Relaxed point defects in CdCuAlTe3 (I-42d)

Each is one defect in a periodic cell, named by the atoms that it adds and removes. Nearby atoms may have rearranged, and its site needn't be the most stable one. Unless it was free, the lattice is the bulk crystal's, which may come from another functional.

One Cd vacancy (Al16Cd15Cu16Te48), relaxed in r2SCAN+rVV10:
95
Lattice="0 -12.3005 0 -12.3005 18.4508 0 3.0751 -3.0751 -18.6345" pbc="T T T"
Cd -3.084 -3.07 -18.631
Cd 0.13 -0.111 -18.567
Cd -6.28 0.111 -18.569
Cd -3.065 3.07 -18.63
Te 1.755 -1.735 -17.014
Te -7.905 1.732 -17.013
Te 1.571 -7.631 -16.887
Te -1.553 -4.626 -16.875
Te -4.619 -1.477 -16.902
Te -1.531 1.478 -16.901
Te -4.597 4.628 -16.876
Te -7.723 7.631 -16.887
Al 0.011 -9.222 -15.49
Al 0.065 -3.019 -15.518
Al -6.214 3.02 -15.52
Cu -9.299 6.064 -15.503
Al -6.161 9.221 -15.492
Cu -9.154 12.385 -15.502
Cu -3.073 -6.152 -15.447
Cu -3.074 -0.001 -15.441
Te 1.601 -10.783 -14.022
Te -1.593 -7.698 -13.995
Te 1.592 -4.613 -13.993
Te -1.582 -1.542 -14.004
Te -4.567 1.543 -14.006
Te -7.744 4.612 -13.995
Te -4.556 7.697 -13.998
Te -7.75 10.781 -14.024
Cu -9.226 9.227 -12.579
Al 0.004 -6.147 -12.538
Cu -3.063 -3.073 -12.548
Al -6.148 -0.001 -12.543
Al -0.002 0.002 -12.539
Cu -9.226 3.075 -12.545
Cu -3.086 3.071 -12.547
Al -6.154 6.147 -12.542
Te 1.569 -7.718 -11.099
Te -1.569 -4.597 -11.086
Te -4.579 -1.558 -11.096
Te 1.564 -1.555 -11.088
Te -7.715 1.553 -11.091
Te -1.569 1.561 -11.091
Te -4.585 4.596 -11.089
Te -7.718 7.718 -11.104
Cd -0.003 -9.22 -9.313
Cd -3.086 -6.145 -9.309
Cd 0.002 -3.079 -9.313
Cd -3.073 -0.002 -9.316
Cd -6.152 3.073 -9.316
Cd -9.227 6.162 -9.324
Cd -6.15 9.227 -9.322
Cd -9.217 12.287 -9.32
Te -1.521 -7.65 -7.539
Te -4.649 -4.643 -7.533
Te -1.52 -1.513 -7.542
Te -4.629 1.51 -7.542
Te -7.674 4.644 -7.548
Te -10.782 7.664 -7.543
Te -7.654 10.793 -7.534
Te -10.778 13.798 -7.546
Cu 0.002 -6.15 -6.08
Al -3.078 -3.08 -6.094
Cu -6.127 -0.006 -6.074
Cu 0 0 -6.085
Al -9.234 3.079 -6.098
Al -3.067 3.071 -6.091
Cu -6.175 6.154 -6.075
Al -9.224 9.231 -6.094
Te -1.533 -4.661 -4.633
Te -4.59 -1.478 -4.61
Te -7.679 1.484 -4.639
Te -1.536 1.48 -4.633
Te -10.764 4.669 -4.636
Te -4.622 4.669 -4.637
Te -7.712 7.628 -4.611
Te -10.768 10.811 -4.631
Cu -3.073 -6.153 -3.19
Al -6.151 9.225 -3.157
Cu -9.226 12.305 -3.191
Al 0.065 -9.291 -3.116
Al -0.065 -3.009 -3.119
Cu -2.983 -0.08 -3.125
Al -6.15 3.075 -3.141
Cu -9.317 6.228 -3.126
Te -1.556 -7.684 -1.76
Te -4.565 1.495 -1.753
Te -7.734 4.656 -1.753
Te -10.746 13.835 -1.762
Te -4.561 -4.618 -1.733
Te -7.74 10.77 -1.734
Te -1.335 -1.327 -1.607
Te -10.962 7.476 -1.607
Cd -2.981 -2.944 -0.082
Cd -9.321 9.096 -0.082
Cd 0 -6.149 -0.006
